Relaxed crystal structures

PbTi2O6 (C2/m), relaxed in B3LYP:
{"group": "C2/m", "cell": {"a": 9.878, "b": 3.669, "c": 6.756, "beta": 115.47}, "sites": [["Pb", "2a", 0, 0, 0], ["Ti", "4i", 0.1775, 0, 0.6165], ["O", "4i", 0.0175, 0, 0.6953], ["O", "4i", 0.2928, 0, 0.4184], ["O", "4i", 0.3485, 0, 0.8901]]}

Pb7Ti16O46(CO2) (C2/m), relaxed in B3LYP:
{"group": "C2/m", "cell": {"a": 13.47, "b": 14.851, "c": 9.853, "beta": 114.74}, "sites": [["Pb", "2a", 0, 0, 0], ["Pb", "4g", 0, 0.2409, 0], ["Pb", "4h", 0, 0.1294, 0.5], ["Pb", "4h", 0, 0.3767, 0.5], ["Ti", "4i", 0.1881, 0, 0.804], ["Ti", "4i", 0.3015, 0, 0.1908], ["Ti", "8j", 0.1794, 0.3729, 0.3066], ["Ti", "8j", 0.191, 0.2497, 0.8234], ["Ti", "8j", 0.1971, 0.1277, 0.3319], ["C", "2b", 0, 0.5, 0], ["O", "4i", 0.0546, 0, 0.6498], ["O", "4i", 0.1741, 0, 0.9854], ["O", "4i", 0.2193, 0, 0.2998], ["O", "4i", 0.3004, 0, 0.7166], ["O", "4i", 0.4247, 0, 0.0279], ["O", "4i", 0.4457, 0, 0.3481], ["O", "8j", 0.052, 0.3493, 0.1635], ["O", "8j", 0.0559, 0.2469, 0.653], ["O", "8j", 0.0597, 0.1175, 0.1527], ["O", "8j", 0.1498, 0.1231, 0.4801], ["O", "8j", 0.1515, 0.3762, 0.4827], ["O", "8j", 0.1539, 0.2421, 0.9851], ["O", "8j", 0.2022, 0.3746, 0.7968], ["O", "8j", 0.2176, 0.246, 0.3033], ["O", "8j", 0.2197, 0.1248, 0.801]]}

Pb8Ti15SiO48 (Cm), relaxed in B3LYP:
{"group": "Cm", "cell": {"a": 13.495, "b": 14.606, "c": 9.828, "beta": 115.53}, "sites": [["Pb", "2a", 0, 0, 0], ["Pb", "2a", 0.4957, 0, 0.009], ["Pb", "4b", 0.0004, 0.1243, 0.5023], ["Pb", "4b", 0.4961, 0.123, 0.4897], ["Pb", "4b", 0.4992, 0.2512, 0.9998], ["Ti", "2a", 0.195, 0, 0.8303], ["Ti", "2a", 0.6877, 0, 0.8231], ["Ti", "2a", 0.8066, 0, 0.1755], ["Ti", "4b", 0.189, 0.2503, 0.8203], ["Ti", "4b", 0.193, 0.1239, 0.3242], ["Ti", "4b", 0.1939, 0.374, 0.3218], ["Ti", "4b", 0.3057, 0.3756, 0.6756], ["Ti", "4b", 0.3078, 0.2457, 0.1751], ["Ti", "4b", 0.3089, 0.125, 0.6796], ["Si", "2a", 0.3011, 0, 0.1789], ["O", "2a", 0.055, 0, 0.6577], ["O", "2a", 0.1612, 0, 0.9989], ["O", "2a", 0.2203, 0, 0.2891], ["O", "2a", 0.2943, 0, 0.7179], ["O", "2a", 0.3439, 0, 0.032], ["O", "2a", 0.4337, 0, 0.3358], ["O", "2a", 0.5531, 0, 0.6445], ["O", "2a", 0.6474, 0, 0.9816], ["O", "2a", 0.7074, 0, 0.2917], ["O", "2a", 0.7891, 0, 0.7053], ["O", "2a", 0.845, 0, 0.0157], ["O", "2a", 0.9442, 0, 0.3499], ["O", "4b", 0.0531, 0.2499, 0.6492], ["O", "4b", 0.0551, 0.1228, 0.1542], ["O", "4b", 0.0548, 0.3724, 0.1548], ["O", "4b", 0.1511, 0.2488, 0.9822], ["O", "4b", 0.1524, 0.1211, 0.4826], ["O", "4b", 0.1522, 0.3746, 0.4813], ["O", "4b", 0.2073, 0.3754, 0.7921], ["O", "4b", 0.2083, 0.1249, 0.7934], ["O", "4b", 0.2119, 0.2467, 0.2925], ["O", "4b", 0.2899, 0.25, 0.7067], ["O", "4b", 0.2902, 0.3739, 0.2058], ["O", "4b", 0.2925, 0.1186, 0.1984], ["O", "4b", 0.3473, 0.1243, 0.5183], ["O", "4b", 0.3468, 0.2509, 0.0157], ["O", "4b", 0.3467, 0.3745, 0.5164], ["O", "4b", 0.4449, 0.1252, 0.8524], ["O", "4b", 0.445, 0.2492, 0.3463], ["O", "4b", 0.445, 0.3763, 0.8482]]}

Pb8Ti15GeO48 (Cm), relaxed in B3LYP:
{"group": "Cm", "cell": {"a": 13.504, "b": 14.652, "c": 9.862, "beta": 115.5}, "sites": [["Pb", "2a", 0, 0, 0], ["Pb", "2a", 0.4984, 0, 0.0051], ["Pb", "4b", 0.0013, 0.1242, 0.5119], ["Pb", "4b", 0.4991, 0.1249, 0.5053], ["Pb", "4b", 0.4987, 0.2493, 0.0056], ["Ti", "2a", 0.3056, 0, 0.1823], ["Ti", "2a", 0.6912, 0, 0.8295], ["Ti", "2a", 0.8098, 0, 0.184], ["Ti", "4b", 0.1895, 0.1253, 0.3262], ["Ti", "4b", 0.1906, 0.2488, 0.8302], ["Ti", "4b", 0.1915, 0.3754, 0.3286], ["Ti", "4b", 0.3059, 0.3746, 0.6829], ["Ti", "4b", 0.3067, 0.1251, 0.6814], ["Ti", "4b", 0.3088, 0.2503, 0.1851], ["Ge", "2a", 0.1948, 0, 0.8284], ["O", "2a", 0.0561, 0, 0.662], ["O", "2a", 0.153, 0, 0.9844], ["O", "2a", 0.2065, 0, 0.2933], ["O", "2a", 0.2839, 0, 0.7124], ["O", "2a", 0.3416, 0, 0.0157], ["O", "2a", 0.4442, 0, 0.3516], ["O", "2a", 0.5542, 0, 0.6566], ["O", "2a", 0.652, 0, 0.9885], ["O", "2a", 0.7093, 0, 0.2998], ["O", "2a", 0.7909, 0, 0.7134], ["O", "2a", 0.8489, 0, 0.0235], ["O", "2a", 0.9447, 0, 0.3571], ["O", "4b", 0.0534, 0.2505, 0.6582], ["O", "4b", 0.0535, 0.3758, 0.1572], ["O", "4b", 0.0536, 0.1253, 0.1551], ["O", "4b", 0.1512, 0.125, 0.4871], ["O", "4b", 0.1512, 0.2504, 0.989], ["O", "4b", 0.1516, 0.3749, 0.4885], ["O", "4b", 0.2069, 0.123, 0.8013], ["O", "4b", 0.2083, 0.2502, 0.2987], ["O", "4b", 0.2083, 0.3746, 0.7992], ["O", "4b", 0.2878, 0.2484, 0.7126], ["O", "4b", 0.2903, 0.1252, 0.2134], ["O", "4b", 0.2899, 0.3752, 0.2125], ["O", "4b", 0.3465, 0.3745, 0.5236], ["O", "4b", 0.3466, 0.1232, 0.5227], ["O", "4b", 0.3468, 0.2496, 0.0235], ["O", "4b", 0.4436, 0.124, 0.8527], ["O", "4b", 0.4436, 0.3733, 0.8522], ["O", "4b", 0.4449, 0.2503, 0.3555]]}

Pb8ZrTi15O48 (Cm), relaxed in B3LYP:
{"group": "Cm", "cell": {"a": 13.524, "b": 14.73, "c": 9.929, "beta": 115.45}, "sites": [["Pb", "2a", 0, 0, 0], ["Pb", "2a", 0.4971, 0, 0.0053], ["Pb", "4b", 0.0005, 0.1256, 0.5001], ["Pb", "4b", 0.4975, 0.1251, 0.4922], ["Pb", "4b", 0.4991, 0.2498, 0.9983], ["Zr", "2a", 0.69, 0, 0.8255], ["Ti", "2a", 0.1905, 0, 0.8192], ["Ti", "2a", 0.3056, 0, 0.1756], ["Ti", "2a", 0.8085, 0, 0.1849], ["Ti", "4b", 0.1906, 0.1251, 0.3207], ["Ti", "4b", 0.1909, 0.2471, 0.8195], ["Ti", "4b", 0.1908, 0.3743, 0.3213], ["Ti", "4b", 0.3069, 0.2497, 0.1752], ["Ti", "4b", 0.3091, 0.3736, 0.6754], ["Ti", "4b", 0.3105, 0.1243, 0.6762], ["O", "2a", 0.0547, 0, 0.6508], ["O", "2a", 0.1506, 0, 0.9788], ["O", "2a", 0.2083, 0, 0.29], ["O", "2a", 0.2908, 0, 0.7044], ["O", "2a", 0.3447, 0, 0.0145], ["O", "2a", 0.4435, 0, 0.3388], ["O", "2a", 0.5442, 0, 0.637], ["O", "2a", 0.6496, 0, 0.9979], ["O", "2a", 0.7111, 0, 0.2984], ["O", "2a", 0.7934, 0, 0.7038], ["O", "2a", 0.8492, 0, 0.0242], ["O", "2a", 0.9451, 0, 0.3515], ["O", "4b", 0.0543, 0.1251, 0.1498], ["O", "4b", 0.054, 0.374, 0.1533], ["O", "4b", 0.0545, 0.2481, 0.6485], ["O", "4b", 0.1515, 0.1245, 0.4798], ["O", "4b", 0.1512, 0.2502, 0.9793], ["O", "4b", 0.152, 0.3742, 0.4807], ["O", "4b", 0.2083, 0.2495, 0.2908], ["O", "4b", 0.2086, 0.3695, 0.7849], ["O", "4b", 0.2101, 0.124, 0.7901], ["O", "4b", 0.289, 0.1252, 0.2042], ["O", "4b", 0.2906, 0.3745, 0.2077], ["O", "4b", 0.293, 0.2482, 0.7047], ["O", "4b", 0.3469, 0.1251, 0.5142], ["O", "4b", 0.3466, 0.2495, 0.0159], ["O", "4b", 0.3479, 0.3732, 0.5162], ["O", "4b", 0.4438, 0.2492, 0.3454], ["O", "4b", 0.4441, 0.3749, 0.8484], ["O", "4b", 0.4457, 0.124, 0.8488]]}

Pb8HfTi15O48 (Cm), relaxed in B3LYP:
{"group": "Cm", "cell": {"a": 13.524, "b": 14.73, "c": 9.925, "beta": 115.47}, "sites": [["Pb", "2a", 0, 0, 0], ["Pb", "2a", 0.4974, 0, 0.0047], ["Pb", "4b", 0.0005, 0.1256, 0.5003], ["Pb", "4b", 0.498, 0.125, 0.4938], ["Pb", "4b", 0.499, 0.2498, 0.9984], ["Hf", "2a", 0.6913, 0, 0.8259], ["Ti", "2a", 0.1907, 0, 0.8196], ["Ti", "2a", 0.3061, 0, 0.1762], ["Ti", "2a", 0.8082, 0, 0.1848], ["Ti", "4b", 0.1907, 0.1251, 0.3209], ["Ti", "4b", 0.1909, 0.2473, 0.8201], ["Ti", "4b", 0.1907, 0.3742, 0.3213], ["Ti", "4b", 0.3071, 0.2496, 0.1758], ["Ti", "4b", 0.3089, 0.3734, 0.6754], ["Ti", "4b", 0.3103, 0.1243, 0.6764], ["O", "2a", 0.0547, 0, 0.6509], ["O", "2a", 0.1508, 0, 0.979], ["O", "2a", 0.2084, 0, 0.2904], ["O", "2a", 0.2911, 0, 0.705], ["O", "2a", 0.3452, 0, 0.015], ["O", "2a", 0.4436, 0, 0.3401], ["O", "2a", 0.5452, 0, 0.639], ["O", "2a", 0.6495, 0, 0.9965], ["O", "2a", 0.7108, 0, 0.2978], ["O", "2a", 0.7931, 0, 0.7046], ["O", "2a", 0.8485, 0, 0.0231], ["O", "2a", 0.9449, 0, 0.3512], ["O", "4b", 0.0543, 0.1249, 0.15], ["O", "4b", 0.0543, 0.248, 0.6488], ["O", "4b", 0.054, 0.374, 0.1532], ["O", "4b", 0.1511, 0.25, 0.9797], ["O", "4b", 0.1515, 0.1245, 0.48], ["O", "4b", 0.152, 0.3743, 0.4809], ["O", "4b", 0.2084, 0.2495, 0.2912], ["O", "4b", 0.2082, 0.3695, 0.7853], ["O", "4b", 0.21, 0.1241, 0.7902], ["O", "4b", 0.2891, 0.1251, 0.2045], ["O", "4b", 0.2905, 0.3745, 0.2078], ["O", "4b", 0.2929, 0.2484, 0.7049], ["O", "4b", 0.347, 0.1251, 0.5146], ["O", "4b", 0.3466, 0.2495, 0.0162], ["O", "4b", 0.3478, 0.3734, 0.5164], ["O", "4b", 0.444, 0.2492, 0.346], ["O", "4b", 0.444, 0.3749, 0.8486], ["O", "4b", 0.4456, 0.1243, 0.8489]]}

Pb7Ti16SnO48 (C2/m), relaxed in B3LYP:
{"group": "C2/m", "cell": {"a": 13.462, "b": 14.649, "c": 9.871, "beta": 115.46}, "sites": [["Pb", "2a", 0, 0, 0], ["Pb", "4g", 0, 0.2524, 0], ["Pb", "4h", 0, 0.1253, 0.5], ["Pb", "4h", 0, 0.3759, 0.5], ["Ti", "4i", 0.1907, 0, 0.821], ["Ti", "4i", 0.3093, 0, 0.1731], ["Ti", "8j", 0.1908, 0.1245, 0.3217], ["Ti", "8j", 0.1908, 0.3757, 0.3213], ["Ti", "8j", 0.1915, 0.2503, 0.8215], ["Sn", "2b", 0, 0.5, 0], ["O", "4i", 0.0535, 0, 0.652], ["O", "4i", 0.154, 0, 0.9835], ["O", "4i", 0.2082, 0, 0.2938], ["O", "4i", 0.2854, 0, 0.7009], ["O", "4i", 0.3533, 0, 0.0185], ["O", "4i", 0.4453, 0, 0.3482], ["O", "8j", 0.0537, 0.125, 0.1511], ["O", "8j", 0.0549, 0.2507, 0.6517], ["O", "8j", 0.055, 0.3829, 0.1481], ["O", "8j", 0.1514, 0.2511, 0.9817], ["O", "8j", 0.1519, 0.1265, 0.4826], ["O", "8j", 0.1524, 0.3742, 0.4822], ["O", "8j", 0.2063, 0.2505, 0.2888], ["O", "8j", 0.209, 0.1251, 0.7934], ["O", "8j", 0.2097, 0.3755, 0.7935]]}
